Relaxed surfaces of MgMn2O4 (I41/amd)

Miller indices refer to the conventional cell with roughly a = 5.7 Å, c = 9.3 Å. A slab's termination, or an adsorbate's site, needn't be the most stable one. Unless it was free, the lattice is the bulk crystal's, which may come from another functional.

A (001) slab (12 Mg, 24 Mn and 48 O atoms), relaxed in r2SCAN:
84
Lattice="8.029 0 0 0 8.1025 0 0 0 28.3336" pbc="T T F"
Mg 5.707 4.39 8.148
O 5.829 2.115 8.247
O 3.802 3.977 8.241
O 7.941 4.266 8.244
O 6.092 6.307 8.244
O 4.097 0.212 8.34
O 1.82 5.994 8.333
Mn 5.968 0.134 8.36
Mn 3.891 2.063 8.366
Mn 1.89 4.124 8.356
Mn 8 6.206 8.368
O 2.016 2.25 8.49
O 7.828 8.087 8.493
Mg 7.296 2.786 9.385
Mg 2.989 7.122 9.397
O 5.908 4.19 10.271
O 3.933 2.169 10.635
Mn 4.002 4.08 10.639
Mn 6.015 6.101 10.622
O 7.913 6.177 10.631
O 6.117 8.02 10.65
O 1.931 0.095 10.719
Mn 2.032 2.024 10.65
O 2.096 3.97 10.653
O 4.106 5.995 10.666
Mn 0.02 8.092 10.664
O 0.134 1.904 10.823
Mg 5.01 1.028 11.826
Mg 0.995 5.081 11.835
O 4.132 4.153 12.929
O 5.935 5.963 12.932
Mn 2.016 0.005 13.002
O 0.104 0.104 13.002
O 1.925 1.92 13.002
Mn 0.015 2.021 13.014
O 6.111 2.139 13.049
O 7.923 3.951 13.026
Mn 6.024 4.059 13.048
Mn 4.017 6.089 12.971
O 2.117 6.185 13.028
O 3.935 8.006 13.044
Mg 3.04 3.038 14.167
Mg 7.013 7.09 14.167
Mn 6.024 2.018 15.285
O 7.923 2.126 15.307
O 6.111 3.938 15.285
Mn 0.015 4.056 15.32
O 1.925 4.157 15.332
O 0.104 5.973 15.332
Mn 2.016 6.072 15.332
O 3.935 6.174 15.29
O 2.117 7.995 15.306
O 5.935 0.114 15.402
O 4.132 1.923 15.405
Mn 4.017 8.09 15.363
Mg 0.995 0.996 16.499
Mg 5.01 5.049 16.507
O 0.134 4.173 17.511
O 1.931 5.982 17.614
O 4.106 0.082 17.668
Mn 4.002 1.997 17.695
O 2.096 2.107 17.681
O 3.933 3.908 17.699
Mn 2.032 4.053 17.684
Mn 0.02 6.087 17.67
O 6.117 6.16 17.684
O 7.913 8.002 17.702
Mn 6.015 8.078 17.712
O 5.908 1.887 18.062
Mg 7.296 3.291 18.948
Mg 2.989 7.058 18.937
O 2.016 3.827 19.843
O 7.828 6.093 19.841
O 1.82 0.083 20.001
Mn 1.89 1.953 19.977
Mn 3.891 4.014 19.967
O 4.097 5.865 19.993
Mn 5.968 5.942 19.973
Mn 8 7.973 19.966
O 7.941 1.811 20.09
O 3.802 2.1 20.093
O 5.829 3.962 20.087
O 6.092 7.873 20.089
Mg 5.707 1.687 20.186

A (001) slab (6 Mg, 12 Mn and 24 O atoms, net moment 1.7 μB), relaxed in r2SCAN with the first 14 atoms held:
42
Lattice="5.7034 0 0 -0.052 5.7032 0 0 0 27.2004" pbc="T T F"
Mg 2.813 4.277 11.831
O 2.846 0.141 13.034
O 5.698 0.141 12.964
Mn 1.413 1.426 12.999
Mn 4.265 1.426 12.999
O -0.02 2.711 12.964
O 2.831 2.711 13.034
Mg -0.039 4.277 14.167
Mn 2.852 0 15.335
O 1.554 1.421 15.3
O 4.123 1.43 15.3
Mn 2.826 2.852 15.335
O 1.528 4.273 15.369
O 4.097 4.282 15.369
Mg 0.967 1.428 8.019
O 2.468 2.869 8.222
O 2.45 5.698 8.22
O 5.529 2.965 8.314
Mn 3.962 4.285 8.343
O 5.518 5.576 8.311
Mn 1.19 4.277 8.353
Mg 3.044 1.437 9.482
O 1.275 1.443 10.488
Mn -0.021 2.872 10.641
O 1.246 4.288 10.611
O 4.343 4.275 10.603
Mn -0.049 5.699 10.671
O 4.437 1.431 10.772
Mg -0.009 1.431 16.458
O -0.04 5.535 17.548
O -0.016 3.02 17.564
O 2.79 3.005 17.574
Mn 1.377 4.285 17.641
O 2.765 5.568 17.563
Mn 4.213 4.282 17.684
Mg 2.848 1.43 18.877
O 1.27 4.288 19.477
Mn 0.022 0.007 19.807
Mn 0.001 2.816 19.812
O 4.485 4.26 19.766
O 1.244 1.423 19.906
O 4.485 1.408 19.881
